Relaxed structures from a DFT study of interstitial H near the interface of SiO2 on 4H-SiC(1-100)

They can include metastable forms and reference structures, such as a clean host or a free molecule. Learned potentials proposed many of the starting structures, and made any amorphous part.

A periodic cell (C160H9O138Si224, charge -1), relaxed in HSE06:
531
Lattice="12.3112 10.0772 0 -12.3112 10.0772 0 -0.1149 0.7693 25.09" pbc="T T T"
Si -4.681 5.17 0.195
Si 4.533 5.28 0.188
C -4.54 7.075 0.21
C 7.771 7.073 0.213
C -7.696 7.196 0.167
C 4.615 7.194 0.168
H -9.268 10.03 0.19
H 3.045 10.027 0.185
Si -4.683 15.245 0.199
Si 4.533 15.36 0.184
Si 1.485 5.296 0.333
C 1.497 7.186 0.254
Si 1.485 15.372 0.328
C 1.497 17.262 0.251
Si -1.557 5.147 0.369
C -1.563 7.039 0.38
Si -1.559 15.222 0.37
C -1.563 17.114 0.379
Si 3.032 2.786 1.135
C -3.154 4.542 1.14
Si -9.247 7.763 1.144
Si -6.138 7.772 1.069
Si 3.065 7.762 1.144
Si 6.173 7.77 1.068
Si 6.104 12.77 1.149
Si 3.034 12.864 1.126
C -3.156 14.619 1.143
C -6.231 14.655 1.064
C 6.081 14.656 1.058
Si -0.01 2.649 1.175
Si -3.119 2.697 1.242
C -0.005 4.536 1.188
C 3.041 4.679 1.197
Si -3.091 7.757 1.214
Si -0.025 7.761 1.198
Si 9.221 7.756 1.215
C -9.261 9.631 1.213
C -0.07 9.639 1.21
C 3.052 9.63 1.208
C -6.137 9.656 1.178
C -3.114 9.653 1.199
C 6.176 9.654 1.175
C 9.2 9.652 1.198
Si -0.01 12.727 1.171
Si -6.209 12.77 1.156
Si -3.122 12.774 1.244
C -0.005 14.613 1.187
C 3.041 14.757 1.192
Si -0.024 17.837 1.197
C -0.069 19.715 1.211
C 1.536 2.087 2.041
Si -7.712 10.281 2.038
Si 4.6 10.28 2.032
C -7.756 12.179 2.015
C 1.538 12.165 2.033
C 4.557 12.18 2.007
C -1.561 2.08 2.085
Si -10.804 10.271 2.057
Si -4.641 10.267 2.108
Si -1.582 10.264 2.111
Si 1.508 10.271 2.052
Si 7.672 10.266 2.104
Si 10.731 10.263 2.112
C -4.674 12.163 2.082
C -1.562 12.158 2.08
C 7.639 12.163 2.076
Si -6.195 5.218 2.882
Si -3.126 5.211 2.926
Si 6.116 5.216 2.887
C -6.156 7.117 2.863
C 3.06 7.137 2.928
C 6.155 7.115 2.862
Si -3.127 15.287 2.929
C 3.06 17.215 2.928
Si -0.023 5.2 2.961
Si 3.051 5.25 2.961
C -3.098 7.107 2.96
C -0.02 7.1 2.952
Si -0.023 15.277 2.96
Si 3.051 15.328 2.957
C -3.097 17.183 2.961
C -0.019 17.178 2.953
Si -1.563 2.702 3.846
Si 1.519 2.705 3.826
C -4.662 4.593 3.807
C -1.579 4.589 3.823
C 1.517 4.595 3.849
C 4.591 4.599 3.814
Si -4.642 7.735 3.823
Si -1.558 7.73 3.847
Si 1.519 7.745 3.832
Si 7.669 7.732 3.822
Si -7.702 7.752 3.793
Si 4.61 7.75 3.791
C -10.805 9.633 3.831
C -7.711 9.64 3.814
C 1.507 9.633 3.825
C 4.602 9.639 3.809
Si -7.737 12.785 3.809
Si -4.658 12.781 3.843
Si -1.563 12.779 3.84
Si 1.522 12.783 3.816
Si 4.577 12.786 3.8
Si 7.657 12.782 3.835
C -4.663 14.669 3.811
C -1.579 14.667 3.823
C 1.518 14.673 3.847
C 4.592 14.677 3.809
Si -1.557 17.807 3.848
Si 1.519 17.823 3.834
C -4.639 9.623 3.858
C -1.57 9.619 3.861
C 7.674 9.621 3.854
C 10.743 9.619 3.864
Si -0.024 0.182 4.732
C -0.022 2.079 4.717
Si -9.258 10.26 4.709
Si -6.184 10.264 4.721
Si -3.103 10.258 4.743
Si -0.024 10.26 4.725
Si 3.054 10.26 4.701
Si 6.129 10.262 4.712
Si 9.208 10.256 4.74
C -9.264 12.156 4.705
C -6.2 12.157 4.7
C -3.105 12.154 4.715
C -0.018 12.157 4.701
C 3.051 12.156 4.697
C 6.117 12.156 4.69
C 9.203 12.154 4.716
Si -4.649 5.226 5.591
Si -1.571 5.222 5.603
Si 1.51 5.223 5.623
Si 4.592 5.223 5.593
C -7.709 7.122 5.576
C -4.641 7.117 5.595
C -1.562 7.112 5.613
C 1.515 7.117 5.609
C 4.602 7.12 5.573
C 7.67 7.113 5.593
Si -4.65 15.297 5.597
Si -1.572 15.299 5.605
Si 1.509 15.302 5.623
Si 4.592 15.304 5.587
C -1.561 17.19 5.615
C 1.515 17.196 5.613
Si -0.029 2.701 6.494
C -3.105 4.591 6.482
C -0.04 4.591 6.5
C 3.054 4.593 6.497
Si -6.176 7.746 6.481
Si -3.1 7.742 6.497
Si -0.027 7.737 6.505
Si 3.062 7.737 6.483
Si 6.135 7.739 6.477
C -9.262 9.628 6.483
C -6.18 9.632 6.487
C -3.094 9.629 6.506
C -0.024 9.625 6.493
C 3.051 9.627 6.474
C 6.134 9.628 6.479
C 9.214 9.626 6.503
Si -9.268 12.779 6.479
Si -6.192 12.776 6.475
Si -3.096 12.777 6.49
Si -0.026 12.781 6.473
Si 3.047 12.78 6.468
Si 6.126 12.779 6.458
Si 9.209 12.779 6.488
C -6.189 14.665 6.473
C -3.104 14.668 6.486
C -0.039 14.672 6.499
C 3.056 14.671 6.494
C 6.123 14.667 6.465
Si -3.102 17.814 6.495
Si -0.028 17.816 6.51
Si 3.062 17.818 6.488
C -0.026 19.704 6.503
C -7.737 12.154 7.343
C -4.643 12.154 7.339
C 1.504 12.153 7.347
C 4.592 12.152 7.319
C 7.664 12.153 7.346
C -1.565 2.08 7.384
C 1.505 2.076 7.37
Si -10.799 10.259 7.383
Si -7.723 10.261 7.367
Si -4.636 10.263 7.378
Si -1.553 10.262 7.394
Si 1.511 10.258 7.371
Si 4.591 10.256 7.35
Si 7.673 10.258 7.369
Si 10.751 10.259 7.395
C -1.544 12.161 7.368
C -6.167 7.116 8.245
C 6.143 7.109 8.24
Si -6.186 15.291 8.248
Si 6.124 15.302 8.234
Si -3.101 5.226 8.264
Si -0.046 5.217 8.286
Si 3.056 5.217 8.286
C -3.098 7.116 8.267
C -0.035 7.109 8.283
C 3.062 7.112 8.262
Si -3.104 15.296 8.273
Si -0.052 15.3 8.289
Si 3.055 15.299 8.282
C -3.102 17.19 8.266
C -0.036 17.193 8.29
C 3.064 17.193 8.27
Si 1.498 2.69 9.149
C -4.654 4.59 9.091
C 1.492 4.58 9.149
Si -7.688 7.737 9.147
Si 1.515 7.735 9.146
Si 4.62 7.724 9.137
Si 7.672 7.738 9.148
C -7.716 9.62 9.127
C -4.626 9.629 9.144
C 1.506 9.622 9.145
C 4.597 9.611 9.111
C 7.679 9.626 9.135
Si -7.734 12.777 9.112
Si -4.632 12.772 9.112
Si 1.492 12.769 9.117
Si 4.595 12.781 9.071
Si 7.662 12.781 9.114
C -4.65 14.667 9.109
C 1.491 14.661 9.144
Si -1.569 2.704 9.167
C -1.584 4.595 9.207
C 4.603 4.59 9.169
Si -4.633 7.749 9.154
Si -1.575 7.741 9.184
C -10.805 9.627 9.159
C -1.545 9.626 9.164
C 10.752 9.624 9.169
Si -1.543 12.783 9.157
C -1.583 14.677 9.216
C 4.61 14.669 9.162
Si -1.585 17.811 9.185
Si 1.516 17.818 9.155
C -6.199 12.149 9.92
C 3.058 12.12 9.897
C 6.109 12.146 9.944
Si -9.248 10.237 10.026
Si 3.062 10.223 9.997
Si -6.174 10.271 10.002
Si -3.084 10.275 10.042
Si 6.128 10.263 9.979
Si 9.213 10.262 10.039
C -9.274 12.134 10.001
C -3.073 12.148 9.95
C 9.19 12.146 10.008
C -0.034 2.082 10.066
Si -0.019 10.26 10.076
C -0.002 12.165 10.087
Si -0.029 20.334 10.073
Si -4.661 5.232 10.839
Si 1.491 5.222 10.917
C -7.646 7.11 10.927
C -4.627 7.126 10.93
C 1.521 7.115 10.916
C 4.659 7.109 10.916
C 7.671 7.129 10.926
Si -4.668 15.297 10.873
Si 1.479 15.307 10.912
C 1.518 17.199 10.929
Si -1.587 5.244 11.019
Si 4.654 5.207 10.982
C -1.591 7.131 10.986
Si -1.618 15.306 11.044
Si 4.648 15.296 10.974
C -1.612 17.206 10.989
Si 3.036 12.773 11.593
C 6.135 9.683 11.738
Si -6.131 12.726 11.686
Si -3.125 12.708 11.745
Si 6.067 12.747 11.698
C 3.033 14.66 11.73
C -3.192 4.553 11.775
C 3.036 4.592 11.752
Si -0.021 7.743 11.802
Si 3.107 7.695 11.758
Si -6.131 7.809 11.827
Si 6.162 7.809 11.808
C -9.233 9.577 11.802
C 3.075 9.567 11.777
C -6.174 9.664 11.757
C -3.065 9.664 11.818
C 9.215 9.678 11.827
Si -9.272 12.786 11.755
Si 9.2 12.752 11.779
C -3.211 14.594 11.815
C 6.208 14.62 11.845
Si -0.042 17.82 11.798
Si 3.113 17.777 11.772
Si -0.041 2.72 11.857
C -0.036 4.621 11.918
Si -3.126 7.811 11.865
C -0.009 9.609 11.872
Si -0.016 12.815 11.904
C -6.108 14.624 11.855
C -0.045 14.715 11.922
Si -3.152 17.878 11.862
C -0.033 19.679 11.869
C -4.638 12.13 12.458
Si 4.591 10.277 12.63
Si -4.636 10.38 12.627
C 1.617 12.126 12.629
C -7.728 12.178 12.572
C 4.513 12.167 12.573
C 7.597 12.187 12.624
C 1.516 2.033 12.68
C -1.586 2.07 12.683
Si -10.761 10.21 12.666
Si 1.57 10.222 12.671
Si -7.693 10.291 12.657
Si 7.644 10.317 12.658
C -1.571 12.144 12.665
Si -1.55 10.281 12.766
Si 10.752 10.278 12.774
O -3.616 4.923 13.131
O 3.261 6.947 13.216
O -3.643 14.803 13.201
O 3.277 16.996 13.222
O -0.04 7.066 13.295
O -0.079 17.166 13.301
Si 3.022 5.344 13.436
O 6.335 7.549 13.435
Si 2.982 15.407 13.432
O -5.918 7.489 13.451
O -3.333 7.546 13.493
Si 7.153 14.515 13.507
O -3.379 17.58 13.482
Si 0.124 5.471 13.611
Si -5.236 14.465 13.589
Si 0.079 15.571 13.606
H -1.616 2.472 13.703
H -1.68 12.542 13.682
O 2.119 12.604 13.911
O 7.307 12.902 13.861
O 1.429 2.499 14.042
H 4.633 9.832 14.037
O -4.685 9.725 14.143
H -7.675 9.833 14.062
Si 3.757 12.853 14.102
O 4.157 4.527 14.242
O 1.609 5.235 14.202
O -10.598 9.729 14.208
O 1.729 9.745 14.212
O 7.622 9.697 14.163
Si -7.551 13.061 14.151
O 1.561 15.32 14.183
Si -4.644 8.113 14.304
Si 7.629 8.062 14.319
O -1.485 9.833 14.348
O 3.999 14.478 14.304
O 10.805 9.823 14.351
O -5.973 13.226 14.423
H -10.209 12.152 14.587
O -0.898 5.081 14.799
O -0.925 15.167 14.802
O -5.46 15.506 14.843
O -5.671 5.106 14.852
O -8.312 12.307 15.369
O 4.177 12.174 15.481
O 2.794 7.791 15.741
Si 1.753 9.037 15.657
O 2.774 17.841 15.737
Si 1.743 19.093 15.65
O -4.652 7.845 15.908
O 7.653 7.86 15.928
Si -1.13 9.435 15.875
Si -1.136 19.514 15.882
O 0.233 8.553 15.954
O 0.223 18.623 15.959
Si -6.168 15.349 16.301
Si -1.011 4.703 16.362
O -7.248 6.449 16.42
O 5.105 6.516 16.424
Si -1.007 14.776 16.365
Si 6.082 15.265 16.359
O -1.336 3.123 16.479
O -1.322 13.193 16.467
O -2.353 8.701 16.605
O -2.356 18.791 16.622
O -10.04 10.132 16.716
Si -8.32 7.576 16.802
Si 3.997 7.593 16.818
O 2.258 10.133 16.753
O -0.81 10.72 16.785
O 11.515 10.729 16.771
Si -8.193 13.03 16.828
O -6.907 13.984 16.808
Si 4.161 12.952 16.899
O 5.444 13.902 16.948
O -2.244 5.476 17.04
O -7.688 9.083 17.028
O 2.898 3.965 17.101
O 4.612 9.097 17.091
O 2.915 13.968 17.063
O -2.231 15.544 17.065
O 0.38 4.974 17.182
Si -3.808 8.376 17.219
Si 8.5 8.381 17.235
O 0.407 15.029 17.155
O -4.939 5.303 17.275
O -4.949 15.343 17.331
Si -0.624 2.06 17.461
Si -0.632 12.13 17.467
O 0.924 2.468 17.683
Si -8.712 10.215 17.654
Si 3.563 10.198 17.72
O 0.914 12.527 17.708
Si 1.485 3.981 17.848
O -8.153 11.73 17.809
Si 1.506 14.028 17.827
O 4.134 11.702 17.934
Si -3.547 5.56 17.991
O -4.527 9.659 17.965
O 7.774 9.662 17.973
Si -3.542 15.631 18.009
O 3.276 7.153 18.208
O 3.284 17.255 18.209
O -3.65 7.166 18.325
O -3.647 17.242 18.33
O -1.256 2.141 18.937
O -1.282 12.228 18.936
O -3.444 4.39 19.131
O -9.072 9.681 19.144
O 3.178 9.635 19.193
O -3.418 14.472 19.159
O 1.774 4.35 19.39
O 1.814 14.423 19.363
Si -8.963 8.105 19.534
Si -4.293 10.229 19.498
Si 8.002 10.231 19.506
Si 3.333 8.056 19.55
O -2.726 9.816 19.646
O 9.572 9.824 19.653
O -4.425 11.89 19.779
O 7.869 11.893 19.779
O -7.504 7.84 20.162
O 4.804 7.814 20.162
Si -3.759 13.355 20.312
Si 8.539 13.359 20.3
O -0.612 8.201 20.369
O 2.076 17.805 20.429
O -0.621 18.283 20.363
Si -1.043 2.189 20.539
O 2.079 7.639 20.453
O -5.3 9.349 20.475
O 6.999 9.344 20.479
Si -1.038 12.274 20.533
Si -1.64 9.41 20.765
Si -1.653 19.485 20.767
Si 1.189 4.365 20.892
Si 1.214 14.45 20.861
O 0.174 3.116 21.04
O 0.184 13.213 21.007
O 0.437 15.87 21.03
O -2.424 2.829 21.077
O 0.39 5.772 21.074
Si 0.617 7.378 21.075
Si -6.204 8.108 21.076
Si 6.101 8.094 21.075
O -0.784 10.76 21.063
O 11.511 10.755 21.075
O -2.415 12.901 21.097
Si 0.628 17.48 21.056
O -5.39 6.71 21.248
O 6.924 6.703 21.252
O -4.541 14.282 21.432
O 7.769 14.294 21.421
O 2.432 14.246 21.945
O 2.422 4.162 21.958
O -2.625 8.995 21.968
O 9.674 8.985 21.968
Si -4.522 5.675 22.162
Si -4.523 15.743 22.168
O -3.082 6.449 22.351
O -3.081 16.515 22.358
O -6.816 8.374 22.541
O 5.489 8.362 22.541
O 0.64 7.917 22.584
O 0.645 17.994 22.575
Si -2.934 7.904 23.083
O -9.368 8.986 23.142
O 2.942 8.986 23.143
Si -2.937 17.973 23.086
Si 2.739 4.517 23.506
Si 2.741 14.598 23.497
Si -7.831 8.944 23.635
Si 4.479 8.94 23.634
O -4.997 5.485 23.715
Si 1.413 8.803 23.667
O -11.541 10.31 23.707
O 0.768 10.31 23.707
O -5.001 15.559 23.72
Si 1.414 18.879 23.663
O 4.089 5.425 23.768
O -7.342 10.507 23.765
O 4.974 10.502 23.76
O 4.089 15.508 23.762
O 1.457 5.429 23.924
O -4.303 8.247 23.929
O 8.007 8.242 23.932
O -1.817 10.949 23.918
O 10.498 10.947 23.918
O -4.661 10.981 23.885
O 7.655 10.979 23.883
O 1.456 15.505 23.918
H -1.622 5.504 24.047
H -1.625 15.578 24.049
O -1.66 8.115 24.065
O -1.66 18.189 24.064
Si -0.325 1.039 24.588
O 2.858 3.271 24.577
Si -0.328 11.117 24.587
Si -6.134 11.2 24.58
Si 6.181 11.197 24.576
Si -3.24 11.286 24.627
Si 9.076 11.285 24.626
O 2.862 13.351 24.568
O -0.09 2.656 24.786
O -0.091 12.733 24.782
O -6.346 12.807 24.767
O 5.968 12.805 24.761
O -3.23 12.906 24.834
O 9.088 12.904 24.833
